Relaxed crystal structures

Ni6Ga7 (R-3), relaxed in r2SCAN:
{"group": "R-3", "cell": {"a": 10.652, "c": 4.955}, "sites": [["Ni", "18f", 0.2412, 0.0443, 0.3479], ["Ga", "18f", 0.2272, 0.0443, 0.8442], ["Ga", "3b", 0, 0, 0.5]]}

Ni8Ga9 (P-3m1), relaxed in r2SCAN:
{"group": "P-3m1", "cell": {"a": 4.056, "c": 14.836}, "sites": [["Ga", "2d", "1/3", "2/3", 0.0477], ["Ni", "2d", "1/3", "2/3", 0.2137], ["Ga", "2d", "1/3", "2/3", 0.3854], ["Ni", "2d", "1/3", "2/3", 0.5533], ["Ga", "2d", "1/3", "2/3", 0.7218], ["Ni", "2d", "1/3", "2/3", 0.8858], ["Ga", "2c", 0, 0, 0.1606], ["Ni", "2c", 0, 0, 0.3325], ["Ga", "1b", 0, 0, 0.5]]}

Ni4Ga3 (R-3), relaxed in r2SCAN:
{"group": "R-3", "cell": {"a": 10.701, "c": 4.956}, "sites": [["Ni", "18f", 0.2464, 0.0485, 0.3224], ["Ga", "18f", 0.2288, 0.0455, 0.8134], ["Ni", "3b", 0, 0, 0.5], ["Ni", "3a", 0, 0, 0]]}

Ni7Ga5 (Immm), relaxed in r2SCAN:
{"group": "Immm", "cell": {"a": 11.382, "b": 6.532, "c": 3.768}, "sites": [["Ni", "2a", 0, 0, 0], ["Ni", "4h", 0, 0.2719, 0.5], ["Ni", "8n", 0.1677, 0.2603, 0], ["Ga", "4f", 0.3524, 0.5, 0], ["Ga", "4e", 0.3237, 0, 0], ["Ga", "2d", 0.5, 0, 0.5]]}

Ni4Ga5 (C2/m), relaxed in r2SCAN:
{"group": "C2/m", "cell": {"a": 12.024, "b": 4.049, "c": 4.913, "beta": 105.7}, "sites": [["Ni", "4i", 0.2046, 0, 0.7903], ["Ni", "4i", 0.3982, 0, 0.5801], ["Ga", "2c", 0, 0, 0.5], ["Ga", "4i", 0.1915, 0, 0.2815], ["Ga", "4i", 0.4065, 0, 0.0884]]}

Ni7Ga9 (P-3m1), relaxed in r2SCAN:
{"group": "P-3m1", "cell": {"a": 4.039, "c": 14.705}, "sites": [["Ga", "1a", 0, 0, 0], ["Ga", "2c", 0, 0, 0.3269], ["Ni", "1b", 0, 0, 0.5], ["Ni", "2d", "1/3", "2/3", 0.0473], ["Ga", "2d", "1/3", "2/3", 0.2117], ["Ni", "2d", "1/3", "2/3", 0.3794], ["Ga", "2d", "1/3", "2/3", 0.553], ["Ni", "2d", "1/3", "2/3", 0.7193], ["Ga", "2d", "1/3", "2/3", 0.8825]]}
